Relaxed structures from a DFT study of these cases:
- bis(2,4-dimethylpentadienyl)ruthenium adsorbed on Cu2O(100) with 5.6 bridging OH per nm² (a model of copper's native oxide)
- the reaction O-H* + Ru(dmpd)2 → O-Ru(dmpd)* + Hdmpd (Ru(dmpd)2 = bis(2,4-dimethylpentadienyl)ruthenium) on Cu2O(100) with 5.6 bridging OH per nm² (a model of copper's native oxide)
- the reaction Ru(dmpd)2 → C14H21Ru* + H* (by C-H scission; Ru(dmpd)2 = bis(2,4-dimethylpentadienyl)ruthenium) on Cu2O(100) with 5.6 bridging OH per nm² (a model of copper's native oxide)

They can include metastable forms and reference structures, such as a clean host or a free molecule. Learned potentials proposed many of the starting structures, and made any amorphous part.

A slab (C14Cu64H38O40Ru), relaxed in r2SCAN+rVV10 with the first 56 atoms held:
157
Lattice="11.9648 0 0 0 11.9648 0 0 0 32.5" pbc="T T F"
H 2.984 0.804 6.008
H 8.967 0.816 6.012
H 5.975 3.802 6.002
H 11.955 3.81 6.005
H 2.991 6.791 6.003
H 8.97 6.787 6
H -0.001 9.783 6.015
H 5.982 9.79 6.003
O 5.976 2.989 6.521
O 11.957 2.994 6.521
O 2.989 5.976 6.522
O 8.971 5.975 6.521
O 5.98 8.975 6.521
O 11.962 8.967 6.53
O 2.984 11.954 6.526
O 8.966 11.963 6.525
Cu 1.565 0.014 7.71
Cu 4.402 0.014 7.711
Cu 7.549 0.019 7.712
Cu 10.384 0.017 7.71
Cu 1.411 3.013 7.706
Cu 4.558 3.011 7.706
Cu 7.394 3.013 7.707
Cu 10.54 3.014 7.707
Cu 1.57 6.001 7.706
Cu 4.406 5.999 7.708
Cu 7.552 5.999 7.706
Cu 10.388 6.001 7.708
Cu 1.416 8.988 7.714
Cu 4.563 8.997 7.706
Cu 7.397 8.995 7.708
Cu 10.542 8.988 7.713
O 5.975 0.001 8.656
O 2.984 2.988 8.651
O 8.967 2.99 8.653
O 5.98 5.982 8.652
O 11.962 5.983 8.652
O 2.992 8.972 8.655
O 8.968 8.971 8.656
O 11.957 11.963 8.655
Cu 2.983 1.487 9.714
Cu 5.978 1.505 9.71
Cu 8.969 1.488 9.714
Cu 11.958 1.503 9.708
Cu 2.985 4.491 9.708
Cu 5.98 4.481 9.716
Cu 8.97 4.493 9.71
Cu 11.96 4.482 9.714
Cu 2.989 7.469 9.715
Cu 5.978 7.486 9.708
Cu 8.969 7.469 9.718
Cu 11.961 7.485 9.71
Cu 2.986 10.476 9.71
Cu 5.977 10.464 9.718
Cu 8.969 10.476 9.71
Cu 11.958 10.46 9.715
O 3.002 -0.001 10.791
O 5.97 2.99 10.793
O 11.959 2.989 10.788
O 3.014 5.977 10.786
O 8.97 5.977 10.795
O 5.992 8.971 10.791
O 11.924 8.97 10.789
O 8.971 11.962 10.791
Cu 1.463 8.996 11.843
Cu 1.514 0.005 11.868
Cu 1.487 2.978 11.862
Cu 4.487 2.986 11.881
Cu 7.464 2.986 11.864
Cu 10.473 2.98 11.87
Cu 1.519 5.968 11.854
Cu 4.512 5.982 11.851
Cu 7.488 5.974 11.88
Cu 10.473 5.951 11.856
Cu 4.492 9.005 11.852
Cu 7.47 8.952 11.885
Cu 10.44 8.954 11.874
Cu 4.495 11.963 11.867
Cu 7.489 11.955 11.877
Cu 10.466 11.96 11.862
O 0.007 0.005 12.919
O 2.98 2.977 12.936
O 8.968 2.973 12.924
O 0.017 5.929 12.909
O 5.99 5.977 12.942
O 2.973 9.061 12.884
O 5.991 11.955 12.94
O 8.96 8.942 12.964
Cu 3.083 7.458 13.77
Cu 11.932 7.549 13.784
Cu 3.04 1.428 13.91
Cu 9.001 1.403 13.876
Cu 0.017 1.561 13.886
Cu 6.021 1.564 13.886
Cu 0.033 4.351 13.857
Cu 6.009 4.403 13.888
Cu 3.05 4.549 13.876
Cu 9.017 4.537 13.885
Cu 9.038 7.364 13.906
Cu 5.987 7.554 13.887
Cu 0.002 10.408 13.878
Cu 6.01 10.386 13.893
Cu 8.995 10.529 13.888
Cu 3.028 10.625 13.852
O 3.278 6.034 14.921
O 11.842 8.954 14.987
O 3.051 0.027 15.113
O 0.033 2.961 15.093
O 6.01 2.98 15.072
O 9.04 5.94 15.088
O 5.984 8.97 15.082
O 9.004 11.955 15.069
H 0.887 2.942 15.545
H 3.905 0.005 15.566
H 6.835 2.988 15.573
H 9.869 5.912 15.584
H 0.588 8.856 15.64
H 6.807 8.96 15.587
H 9.841 11.952 15.551
H 2.7 6.158 15.689
H 0.81 5.651 15.992
H 2.373 9.612 16.126
H 3.665 8.372 16.324
H 11.558 6.907 16.433
C 0.419 6.299 16.777
C 2.845 8.894 16.796
H 4.222 6.826 17.128
H 11.096 8.381 17.355
H 1.698 4.081 17.527
H 1.766 11.114 17.729
C 3.601 6.433 17.92
H 0.076 3.621 18.032
H 3.606 5.347 17.966
C 0.432 5.722 18.084
Ru 1.688 7.536 18.068
C 2.932 9.356 18.147
C 0.905 4.302 18.244
C 11.767 8.672 18.15
H 11.805 9.747 18.303
H 3.344 11.422 18.428
C 2.478 10.753 18.471
H 1.278 4.094 19.248
C 3.507 7.102 19.169
C 3.301 8.515 19.23
C 0.142 6.469 19.254
C 11.915 7.884 19.325
H 2.041 10.837 19.467
H 0.295 5.954 20.2
H 3.204 8.948 20.223
H 3.176 5.328 20.327
C 3.565 6.337 20.464
H 0.374 9.543 20.619
C 11.946 8.528 20.685
H 4.605 6.241 20.789
H 10.929 8.601 21.081
H 3.004 6.827 21.261
H 0.583 7.964 21.399

A slab (C14Cu64H38O40Ru), relaxed in r2SCAN+rVV10 with the first 56 atoms held:
157
Lattice="11.9648 0 0 0 11.9648 0 0 0 32.5" pbc="T T F"
H 2.984 0.804 6.008
H 8.967 0.816 6.012
H 5.975 3.802 6.002
H 11.955 3.81 6.005
H 2.991 6.791 6.003
H 8.97 6.787 6
H -0.001 9.783 6.015
H 5.982 9.79 6.003
O 5.976 2.989 6.521
O 11.957 2.994 6.521
O 2.989 5.976 6.522
O 8.971 5.975 6.521
O 5.98 8.975 6.521
O 11.962 8.967 6.53
O 2.984 11.954 6.526
O 8.966 11.963 6.525
Cu 1.565 0.014 7.71
Cu 4.402 0.014 7.711
Cu 7.549 0.019 7.712
Cu 10.384 0.017 7.71
Cu 1.411 3.013 7.706
Cu 4.558 3.011 7.706
Cu 7.394 3.013 7.707
Cu 10.54 3.014 7.707
Cu 1.57 6.001 7.706
Cu 4.406 5.999 7.708
Cu 7.552 5.999 7.706
Cu 10.388 6.001 7.708
Cu 1.416 8.988 7.714
Cu 4.563 8.997 7.706
Cu 7.397 8.995 7.708
Cu 10.542 8.988 7.713
O 5.975 0.001 8.656
O 2.984 2.988 8.651
O 8.967 2.99 8.653
O 5.98 5.982 8.652
O 11.962 5.983 8.652
O 2.992 8.972 8.655
O 8.968 8.971 8.656
O 11.957 11.963 8.655
Cu 2.983 1.487 9.714
Cu 5.978 1.505 9.71
Cu 8.969 1.488 9.714
Cu 11.958 1.503 9.708
Cu 2.985 4.491 9.708
Cu 5.98 4.481 9.716
Cu 8.97 4.493 9.71
Cu 11.96 4.482 9.714
Cu 2.989 7.469 9.715
Cu 5.978 7.486 9.708
Cu 8.969 7.469 9.718
Cu 11.961 7.485 9.71
Cu 2.986 10.476 9.71
Cu 5.977 10.464 9.718
Cu 8.969 10.476 9.71
Cu 11.958 10.46 9.715
O 0.004 2.99 10.789
O 5.943 2.99 10.788
O 2.991 5.976 10.79
O 8.986 5.98 10.792
O 5.976 8.97 10.789
O 11.951 8.97 10.793
O 2.992 11.961 10.793
O 8.997 11.963 10.788
Cu 10.499 -0.001 11.848
Cu 7.444 3.013 11.847
Cu 1.483 2.969 11.881
Cu 4.458 2.972 11.872
Cu 10.469 3.022 11.852
Cu 1.509 5.969 11.876
Cu 4.486 5.97 11.862
Cu 7.498 5.981 11.869
Cu 10.48 5.979 11.868
Cu 1.482 8.964 11.864
Cu 4.489 8.959 11.87
Cu 7.467 8.962 11.864
Cu 10.469 8.967 11.882
Cu 4.493 11.935 11.855
Cu 1.51 11.955 11.879
Cu 7.505 11.951 11.858
O 8.952 3.075 12.889
O 0.011 5.969 12.94
O 5.992 5.974 12.921
O 2.985 8.949 12.925
O 8.96 8.963 12.936
O 6.001 11.914 12.91
O 0.013 11.955 12.94
O 2.974 2.957 12.958
Cu 9.093 1.472 13.77
Cu 5.937 1.565 13.79
Cu 9.019 4.642 13.849
Cu 3.048 1.379 13.901
Cu 0.01 1.568 13.887
Cu 0.028 4.398 13.893
Cu 5.977 4.414 13.883
Cu 3.009 4.542 13.885
Cu 3.017 7.379 13.875
Cu 9.029 7.414 13.909
Cu 0.046 7.542 13.886
Cu 5.997 7.535 13.883
Cu 6.003 10.332 13.854
Cu 0.037 10.381 13.886
Cu 3.031 10.515 13.882
Cu 9.061 10.532 13.875
O 9.318 0.049 14.917
O 5.843 2.964 15
O 0.006 2.983 15.084
O 3.018 5.965 15.069
O 9.047 6.011 15.109
O 6.005 8.94 15.085
O 0.045 8.958 15.072
O 3.051 11.919 15.083
H 6.856 8.928 15.542
H 6.557 2.864 15.65
H 0.831 2.976 15.587
H 3.856 5.961 15.551
H 9.903 5.99 15.558
H 0.875 8.965 15.565
H 3.88 11.892 15.579
H 8.758 0.175 15.698
H 6.886 11.62 15.966
H 8.332 3.639 16.102
H 9.666 2.442 16.294
H 5.636 0.865 16.433
C 6.484 0.281 16.763
C 8.832 2.939 16.771
H 10.279 0.917 17.097
H 5.136 2.316 17.372
H 7.83 10.058 17.462
H 7.682 5.118 17.705
C 9.676 0.505 17.894
H 9.717 11.385 17.942
H 6.239 9.549 18.019
Ru 7.727 1.547 18.052
C 8.913 3.405 18.119
C 6.531 11.658 18.064
C 5.808 2.621 18.161
C 7.054 10.254 18.205
H 5.812 3.696 18.323
C 8.412 4.787 18.444
H 9.252 5.486 18.393
C 9.566 1.173 19.142
C 6.23 0.421 19.244
C 9.315 2.579 19.202
H 7.465 10.055 19.196
C 5.994 1.828 19.328
H 7.978 4.857 19.443
H 9.209 3.01 20.195
H 6.412 11.869 20.183
H 9.305 11.355 20.306
C 9.657 0.414 20.438
H 6.375 3.49 20.632
C 6.018 2.462 20.693
H 10.701 0.357 20.759
H 5.003 2.496 21.1
H 9.082 0.884 21.237
H 6.646 1.912 21.396

A slab (C14Cu64H38O40Ru), relaxed in r2SCAN+rVV10 with the first 56 atoms held:
157
Lattice="11.9648 0 0 0 11.9648 0 0 0 32.5" pbc="T T F"
H 2.984 0.804 6.008
H 8.967 0.816 6.012
H 5.975 3.802 6.002
H 11.955 3.81 6.005
H 2.991 6.791 6.003
H 8.97 6.787 6
H -0.001 9.783 6.015
H 5.982 9.79 6.003
O 5.976 2.989 6.521
O 11.957 2.994 6.521
O 2.989 5.976 6.522
O 8.971 5.975 6.521
O 5.98 8.975 6.521
O 11.962 8.967 6.53
O 2.984 11.954 6.526
O 8.966 11.963 6.525
Cu 1.565 0.014 7.71
Cu 4.402 0.014 7.711
Cu 7.549 0.019 7.712
Cu 10.384 0.017 7.71
Cu 1.411 3.013 7.706
Cu 4.558 3.011 7.706
Cu 7.394 3.013 7.707
Cu 10.54 3.014 7.707
Cu 1.57 6.001 7.706
Cu 4.406 5.999 7.708
Cu 7.552 5.999 7.706
Cu 10.388 6.001 7.708
Cu 1.416 8.988 7.714
Cu 4.563 8.997 7.706
Cu 7.397 8.995 7.708
Cu 10.542 8.988 7.713
O 5.975 0.001 8.656
O 2.984 2.988 8.651
O 8.967 2.99 8.653
O 5.98 5.982 8.652
O 11.962 5.983 8.652
O 2.992 8.972 8.655
O 8.968 8.971 8.656
O 11.957 11.963 8.655
Cu 2.983 1.487 9.714
Cu 5.978 1.505 9.71
Cu 8.969 1.488 9.714
Cu 11.958 1.503 9.708
Cu 2.985 4.491 9.708
Cu 5.98 4.481 9.716
Cu 8.97 4.493 9.71
Cu 11.96 4.482 9.714
Cu 2.989 7.469 9.715
Cu 5.978 7.486 9.708
Cu 8.969 7.469 9.718
Cu 11.961 7.485 9.71
Cu 2.986 10.476 9.71
Cu 5.977 10.464 9.718
Cu 8.969 10.476 9.71
Cu 11.958 10.46 9.715
O 5.956 2.991 10.794
O 11.939 2.989 10.786
O 3.015 5.976 10.785
O 8.957 5.978 10.792
O 6.001 8.971 10.793
O 11.928 8.97 10.787
O 2.991 11.962 10.793
O 8.992 11.962 10.793
Cu 1.509 5.953 11.837
Cu 1.468 8.985 11.839
Cu 4.494 8.988 11.845
Cu 1.508 0.006 11.88
Cu 10.474 0.002 11.884
Cu 1.454 2.96 11.873
Cu 4.459 2.971 11.865
Cu 7.443 2.992 11.872
Cu 10.448 2.986 11.864
Cu 4.503 5.987 11.864
Cu 7.475 5.988 11.88
Cu 10.454 5.956 11.857
Cu 7.48 8.972 11.887
Cu 10.448 8.967 11.875
Cu 4.491 11.961 11.86
Cu 7.501 11.963 11.869
O 0.012 0.024 12.946
O 5.995 0.007 12.926
O 2.955 2.927 12.929
O 8.945 2.99 12.927
O 0.005 5.916 12.889
O 2.977 9.013 12.883
O 5.984 6 12.954
O 8.969 8.975 12.963
Cu 2.998 7.393 13.755
Cu 11.954 7.517 13.789
Cu 3.011 10.581 13.848
Cu 3.015 1.38 13.911
Cu 8.944 1.425 13.884
Cu 5.937 1.575 13.883
Cu 11.916 1.576 13.917
Cu 5.952 4.411 13.877
Cu 11.921 4.356 13.859
Cu 2.964 4.501 13.862
Cu 8.943 4.557 13.884
Cu 8.972 7.394 13.897
Cu 5.947 7.58 13.894
Cu 0.022 10.416 13.884
Cu 5.956 10.409 13.892
Cu 8.961 10.554 13.899
O 3.113 5.975 14.937
O 11.857 8.938 14.958
O 8.973 0.015 15.076
O 5.92 2.994 15.073
O 11.909 2.986 15.11
O 8.983 5.968 15.076
O 5.963 8.999 15.086
O 3.044 11.941 15.117
H 5.068 3.023 15.527
H 3.91 11.923 15.544
H 8.156 0.007 15.59
H 11.065 3.001 15.58
H 8.168 5.98 15.594
H 2.442 6.075 15.632
H 5.147 8.995 15.605
H 0.559 8.84 15.655
H 0.588 5.484 16.138
H 2.545 9.285 16.067
H 11.419 6.85 16.444
H 3.643 7.88 16.39
C 2.917 8.568 16.8
C 0.233 6.224 16.856
H 4.019 6.342 17.253
H 11.096 8.438 17.293
H 2.065 10.935 17.597
H 1.117 3.876 17.674
C 3.352 6.086 18.064
Ru 1.591 7.41 18.109
C 11.781 8.724 18.077
C 3.026 9.085 18.129
H 3.21 5.014 18.177
C 0.163 5.731 18.195
H 11.913 9.8 18.159
H 3.654 11.109 18.321
H 11.515 3.711 18.443
C 2.721 10.538 18.372
C 0.482 4.285 18.46
C 11.896 6.574 19.314
C 3.332 6.836 19.272
C 11.841 8.003 19.3
C 3.288 8.265 19.257
H 0.954 4.126 19.431
H 2.277 10.717 19.352
H 3.229 8.756 20.225
H 0.023 6.104 20.29
H 2.789 5.182 20.527
H 0.445 9.688 20.501
C 3.291 6.146 20.609
C 11.919 8.722 20.619
H 4.31 5.951 20.955
H 10.909 8.917 20.993
H 2.784 6.743 21.368
H 0.489 8.145 21.375

A slab (C14Cu64H38O40Ru), relaxed in r2SCAN+rVV10 with the first 56 atoms held:
157
Lattice="11.9648 0 0 0 11.9648 0 0 0 32.5" pbc="T T F"
H 2.984 0.804 6.008
H 8.967 0.816 6.012
H 5.975 3.802 6.002
H 11.955 3.81 6.005
H 2.991 6.791 6.003
H 8.97 6.787 6
H -0.001 9.783 6.015
H 5.982 9.79 6.003
O 5.976 2.989 6.521
O 11.957 2.994 6.521
O 2.989 5.976 6.522
O 8.971 5.975 6.521
O 5.98 8.975 6.521
O 11.962 8.967 6.53
O 2.984 11.954 6.526
O 8.966 11.963 6.525
Cu 1.565 0.014 7.71
Cu 4.402 0.014 7.711
Cu 7.549 0.019 7.712
Cu 10.384 0.017 7.71
Cu 1.411 3.013 7.706
Cu 4.558 3.011 7.706
Cu 7.394 3.013 7.707
Cu 10.54 3.014 7.707
Cu 1.57 6.001 7.706
Cu 4.406 5.999 7.708
Cu 7.552 5.999 7.706
Cu 10.388 6.001 7.708
Cu 1.416 8.988 7.714
Cu 4.563 8.997 7.706
Cu 7.397 8.995 7.708
Cu 10.542 8.988 7.713
O 5.975 0.001 8.656
O 2.984 2.988 8.651
O 8.967 2.99 8.653
O 5.98 5.982 8.652
O 11.962 5.983 8.652
O 2.992 8.972 8.655
O 8.968 8.971 8.656
O 11.957 11.963 8.655
Cu 2.983 1.487 9.714
Cu 5.978 1.505 9.71
Cu 8.969 1.488 9.714
Cu 11.958 1.503 9.708
Cu 2.985 4.491 9.708
Cu 5.98 4.481 9.716
Cu 8.97 4.493 9.71
Cu 11.96 4.482 9.714
Cu 2.989 7.469 9.715
Cu 5.978 7.486 9.708
Cu 8.969 7.469 9.718
Cu 11.961 7.485 9.71
Cu 2.986 10.476 9.71
Cu 5.977 10.464 9.718
Cu 8.969 10.476 9.71
Cu 11.958 10.46 9.715
O 5.983 2.986 10.791
O 11.91 2.987 10.781
O 2.983 5.978 10.783
O 9.111 5.977 10.775
O 0.095 8.972 10.809
O 5.773 8.972 10.803
O 3.035 11.963 10.778
O 8.97 11.963 10.789
Cu 4.583 5.986 11.698
Cu 4.531 0.012 11.848
Cu 1.435 3.038 11.847
Cu 4.467 3.017 11.838
Cu 7.59 5.988 11.785
Cu 7.333 8.974 11.788
Cu 10.489 8.982 11.779
Cu 10.485 11.954 11.832
Cu 7.48 2.982 11.861
Cu 10.44 2.972 11.884
Cu 1.496 5.971 11.858
Cu 10.578 5.995 11.886
Cu 1.554 11.945 11.858
Cu 7.478 11.951 11.865
Cu 1.512 8.914 12.016
Cu 4.342 8.86 12.019
O 8.915 8.983 12.744
O 6.072 5.998 12.784
O 2.942 3.096 12.885
O 0.035 11.958 12.884
O 6 0.002 12.959
O 8.956 2.963 12.967
O 0.072 5.995 13.013
O 2.907 8.825 13.21
Cu 3.323 4.72 13.645
Cu 3.134 10.607 13.684
Cu 3.109 1.53 13.803
Cu 11.822 4.343 13.821
Cu 6.079 4.441 13.775
Cu 8.972 4.581 13.845
Cu 8.935 7.446 13.763
Cu 6 7.538 13.8
Cu 11.773 7.625 13.837
Cu 5.957 10.343 13.841
Cu 8.921 10.509 13.773
Cu 8.954 1.363 13.872
Cu 11.906 1.544 13.854
Cu 6.04 1.611 13.853
Cu 11.777 10.419 13.851
O 3.715 6.276 14.535
O 3.236 0.08 14.915
O 6.072 3.057 15.019
O 8.908 6.044 14.986
Cu 2.539 7.829 15.023
O 11.474 9.03 15.025
O 8.917 11.879 15.028
O 11.822 2.943 15.058
O 5.951 8.923 15.052
H 4.123 0.077 15.301
H 1.717 5.446 15.425
H 4.147 6.021 15.358
H 0.701 2.979 15.526
H 6.924 3.056 15.476
H 9.712 6.062 15.519
H 6.795 8.936 15.521
H 9.754 11.845 15.509
H 0.205 8.939 15.695
H 2.07 10.078 15.762
H 0.135 6.109 15.988
H 3.708 9.37 16.071
C 1.149 5.852 16.258
C 2.652 9.379 16.365
H 3.112 4.15 16.738
H 4.589 7.791 16.714
H 11.183 7.287 16.96
H 0.6 10.736 17.386
C 1.467 5.296 17.527
H 4.55 6.155 17.507
C 4.142 7.165 17.474
H 1.909 3.214 17.619
C 2.455 4.165 17.61
Ru 1.936 7.449 17.582
C 11.716 7.781 17.758
C 2.39 9.604 17.767
H 11.329 8.775 17.965
C 1.41 10.691 18.116
H 1.925 11.656 18.071
H 3.065 4.198 18.514
C 0.991 5.863 18.744
C 3.761 7.695 18.735
C 3.01 8.907 18.834
C 0.243 7.073 18.887
H 0.983 10.575 19.113
H 1.391 5.433 19.659
H 4.127 5.884 19.83
H 2.702 9.198 19.835
C 4.081 6.958 20.007
C 0.067 7.627 20.274
H 0.019 8.716 20.252
H 5.067 7.267 20.367
H 11.084 7.272 20.69
H 3.356 7.156 20.797
H 0.867 7.322 20.951

A slab (C14Cu64H38O40Ru), relaxed in r2SCAN+rVV10 with the first 56 atoms held:
157
Lattice="11.9648 0 0 0 11.9648 0 0 0 32.5" pbc="T T F"
H 2.984 0.804 6.008
H 8.967 0.816 6.012
H 5.975 3.802 6.002
H 11.955 3.81 6.005
H 2.991 6.791 6.003
H 8.97 6.787 6
H -0.001 9.783 6.015
H 5.982 9.79 6.003
O 5.976 2.989 6.521
O 11.957 2.994 6.521
O 2.989 5.976 6.522
O 8.971 5.975 6.521
O 5.98 8.975 6.521
O 11.962 8.967 6.53
O 2.984 11.954 6.526
O 8.966 11.963 6.525
Cu 1.565 0.014 7.71
Cu 4.402 0.014 7.711
Cu 7.549 0.019 7.712
Cu 10.384 0.017 7.71
Cu 1.411 3.013 7.706
Cu 4.558 3.011 7.706
Cu 7.394 3.013 7.707
Cu 10.54 3.014 7.707
Cu 1.57 6.001 7.706
Cu 4.406 5.999 7.708
Cu 7.552 5.999 7.706
Cu 10.388 6.001 7.708
Cu 1.416 8.988 7.714
Cu 4.563 8.997 7.706
Cu 7.397 8.995 7.708
Cu 10.542 8.988 7.713
O 5.975 0.001 8.656
O 2.984 2.988 8.651
O 8.967 2.99 8.653
O 5.98 5.982 8.652
O 11.962 5.983 8.652
O 2.992 8.972 8.655
O 8.968 8.971 8.656
O 11.957 11.963 8.655
Cu 2.983 1.487 9.714
Cu 5.978 1.505 9.71
Cu 8.969 1.488 9.714
Cu 11.958 1.503 9.708
Cu 2.985 4.491 9.708
Cu 5.98 4.481 9.716
Cu 8.97 4.493 9.71
Cu 11.96 4.482 9.714
Cu 2.989 7.469 9.715
Cu 5.978 7.486 9.708
Cu 8.969 7.469 9.718
Cu 11.961 7.485 9.71
Cu 2.986 10.476 9.71
Cu 5.977 10.464 9.718
Cu 8.969 10.476 9.71
Cu 11.958 10.46 9.715
O 8.99 0 10.792
O 5.981 2.989 10.795
O 11.957 2.99 10.786
O 3.026 5.976 10.787
O 9.027 5.976 10.792
O 5.882 8.971 10.784
O 11.941 8.971 10.793
O 2.997 11.961 10.789
Cu 4.544 5.968 11.829
Cu 7.391 8.966 11.822
Cu 10.398 8.978 11.8
Cu 10.487 0.013 11.866
Cu 1.481 2.975 11.861
Cu 4.488 2.958 11.871
Cu 7.482 2.993 11.865
Cu 10.481 2.994 11.882
Cu 1.558 5.997 11.888
Cu 7.533 5.971 11.861
Cu 10.531 5.97 11.86
Cu 1.435 8.966 11.911
Cu 4.408 8.978 11.889
Cu 1.526 11.949 11.884
Cu 4.49 11.951 11.863
Cu 7.492 11.958 11.861
O 0.028 0.008 12.938
O 2.975 2.932 12.927
O 8.981 2.996 12.941
O 0.063 6.007 12.947
O 6.03 5.966 12.912
O 8.894 8.971 12.865
O 5.991 11.949 12.925
O 2.923 8.965 12.984
Cu 0.026 4.4 13.846
Cu 3.29 7.373 13.836
Cu 8.938 7.392 13.829
Cu 11.648 7.604 13.786
Cu 8.898 10.547 13.828
Cu 3.107 1.382 13.9
Cu 8.958 1.413 13.873
Cu 0.023 1.576 13.887
Cu 6.064 1.558 13.87
Cu 6.077 4.394 13.87
Cu 3.241 4.487 13.855
Cu 9.027 4.575 13.883
Cu 6.065 7.54 13.874
Cu 6.039 10.373 13.876
Cu 11.673 10.423 13.859
Cu 3.141 10.544 13.9
O 3.644 5.921 14.929
O 11.214 9.001 14.923
O 8.888 11.951 15.05
O 0.03 2.999 15.066
O 6.105 2.972 15.06
O 9.059 6.001 15.067
O 6.097 8.959 15.076
O 3.214 11.949 15.108
H 9.947 6.055 15.447
H 4.091 0.003 15.513
H 0.877 3.006 15.531
H 6.949 2.965 15.53
H 1.656 8.104 15.506
H 6.959 8.97 15.512
H 9.709 11.915 15.557
H 0.903 6.437 15.72
H 3.138 5.951 15.75
H 11.698 8.924 15.766
H 1.888 9.738 16.239
C 1.851 8.664 16.416
C 0.676 6.126 16.734
H 11.814 5.419 16.783
H 10.042 8.095 17.042
H 4.699 9.105 17.187
C 2.808 8.184 17.365
C 1.701 5.918 17.705
H 9.686 5.928 17.789
C 2.754 6.87 17.899
C 10.621 8.408 17.907
C 3.856 9.123 17.887
H 3.48 10.146 17.911
H 2.255 3.897 18.131
Ru 0.753 7.832 18.1
H 10.494 9.455 18.138
C 1.678 4.705 18.594
H 0.659 4.341 18.721
H 3.47 6.642 18.684
C 9.936 6.147 18.827
C 10.724 7.424 18.942
H 4.22 8.847 18.879
H 11.829 10.243 19.102
H 10.453 5.29 19.261
C 0.748 9.657 19.308
H 8.986 6.27 19.357
H 1.657 10.249 19.367
H 2.11 4.903 19.577
C 11.638 7.534 20.022
C 0.698 8.52 20.161
H 11.706 6.671 20.681
H 2.72 8.716 20.849
C 1.78 8.274 21.178
H 1.937 7.211 21.367
H 1.513 8.752 22.126

A slab (C14Cu64H38O40Ru), relaxed in r2SCAN+rVV10 with the first 56 atoms held:
157
Lattice="11.9648 0 0 0 11.9648 0 0 0 32.5" pbc="T T F"
H 2.984 0.804 6.008
H 8.967 0.816 6.012
H 5.975 3.802 6.002
H 11.955 3.81 6.005
H 2.991 6.791 6.003
H 8.97 6.787 6
H -0.001 9.783 6.015
H 5.982 9.79 6.003
O 5.976 2.989 6.521
O 11.957 2.994 6.521
O 2.989 5.976 6.522
O 8.971 5.975 6.521
O 5.98 8.975 6.521
O 11.962 8.967 6.53
O 2.984 11.954 6.526
O 8.966 11.963 6.525
Cu 1.565 0.014 7.71
Cu 4.402 0.014 7.711
Cu 7.549 0.019 7.712
Cu 10.384 0.017 7.71
Cu 1.411 3.013 7.706
Cu 4.558 3.011 7.706
Cu 7.394 3.013 7.707
Cu 10.54 3.014 7.707
Cu 1.57 6.001 7.706
Cu 4.406 5.999 7.708
Cu 7.552 5.999 7.706
Cu 10.388 6.001 7.708
Cu 1.416 8.988 7.714
Cu 4.563 8.997 7.706
Cu 7.397 8.995 7.708
Cu 10.542 8.988 7.713
O 5.975 0.001 8.656
O 2.984 2.988 8.651
O 8.967 2.99 8.653
O 5.98 5.982 8.652
O 11.962 5.983 8.652
O 2.992 8.972 8.655
O 8.968 8.971 8.656
O 11.957 11.963 8.655
Cu 2.983 1.487 9.714
Cu 5.978 1.505 9.71
Cu 8.969 1.488 9.714
Cu 11.958 1.503 9.708
Cu 2.985 4.491 9.708
Cu 5.98 4.481 9.716
Cu 8.97 4.493 9.71
Cu 11.96 4.482 9.714
Cu 2.989 7.469 9.715
Cu 5.978 7.486 9.708
Cu 8.969 7.469 9.718
Cu 11.961 7.485 9.71
Cu 2.986 10.476 9.71
Cu 5.977 10.464 9.718
Cu 8.969 10.476 9.71
Cu 11.958 10.46 9.715
O 0.016 2.989 10.79
O 6.003 2.991 10.791
O 2.978 5.977 10.789
O 8.953 5.978 10.794
O 6.014 8.97 10.785
O 11.938 8.97 10.794
O 2.938 11.963 10.788
O 8.989 11.962 10.791
Cu 4.451 0.026 11.829
Cu 7.482 0.019 11.843
Cu 4.505 8.949 11.831
Cu 1.481 8.953 11.847
Cu 1.51 2.998 11.864
Cu 4.518 3.008 11.873
Cu 7.499 2.986 11.864
Cu 10.501 2.975 11.876
Cu 1.481 5.977 11.858
Cu 4.463 5.951 11.871
Cu 7.468 5.954 11.879
Cu 10.443 5.978 11.87
Cu 7.498 8.968 11.87
Cu 10.465 8.97 11.893
Cu 1.456 11.948 11.877
Cu 10.457 11.947 11.895
O 5.96 0.064 12.874
O 3.015 3.037 12.927
O 9 2.976 12.932
O 5.961 5.912 12.934
O 11.946 5.972 12.928
O 3 8.926 12.882
O 8.973 8.967 12.965
O 11.943 11.937 12.973
Cu 5.967 10.41 13.748
Cu 2.97 7.356 13.843
Cu 3.005 10.543 13.762
Cu 8.946 1.417 13.899
Cu 3.033 1.465 13.865
Cu 0.021 1.562 13.889
Cu 6.027 1.616 13.862
Cu 0.043 4.405 13.885
Cu 6.013 4.368 13.919
Cu 9.005 4.544 13.884
Cu 2.966 4.587 13.907
Cu 8.978 7.386 13.896
Cu 0.043 7.529 13.9
Cu 5.951 7.492 13.855
Cu 0.038 10.357 13.911
Cu 8.928 10.544 13.904
O 6.061 8.981 14.914
O 2.93 11.959 14.954
O 8.959 0.003 15.081
O 0.057 2.988 15.072
O 6.046 2.972 15.133
O 2.943 5.993 15.112
O 8.968 5.958 15.071
O 0.047 8.934 15.095
H 0.902 2.956 15.538
H 2.077 6.008 15.54
H 8.161 -0.001 15.626
H 6.907 2.987 15.571
H 9.784 5.969 15.587
H 0.866 8.948 15.608
H 5.388 9.065 15.606
H 3.637 11.87 15.611
H 5.625 0.314 16.133
H 3.418 8.629 16.105
H 2.416 10.102 16.443
H 6.629 10.798 16.424
C 3.104 9.37 16.841
C 5.947 11.52 16.849
H 6.889 9.215 17.257
H 2.171 11.668 17.312
H 3.807 6.949 17.625
H 5.261 1.958 17.694
H 5.988 7.923 18.142
C 6.201 8.985 18.058
Ru 4.534 10.431 18.126
C 2.869 11.878 18.11
C 6.085 0.034 18.189
H 3.087 0.973 18.22
C 2.985 8.862 18.172
H 6.855 2.002 18.428
H 2.222 6.888 18.379
C 3.194 7.391 18.411
C 5.883 1.499 18.462
C 2.805 9.699 19.303
C 6.224 9.707 19.281
C 2.858 11.128 19.318
C 6.278 11.135 19.299
H 5.446 1.689 19.444
H 3.642 7.182 19.383
H 2.848 9.205 20.271
H 6.247 11.608 20.278
H 5.57 8.06 20.492
H 3.534 0.778 20.559
C 6.123 8.993 20.602
C 2.975 11.811 20.653
H 1.978 0.104 21.023
H 7.125 8.733 20.956
H 5.64 9.601 21.369
H 3.462 11.183 21.401
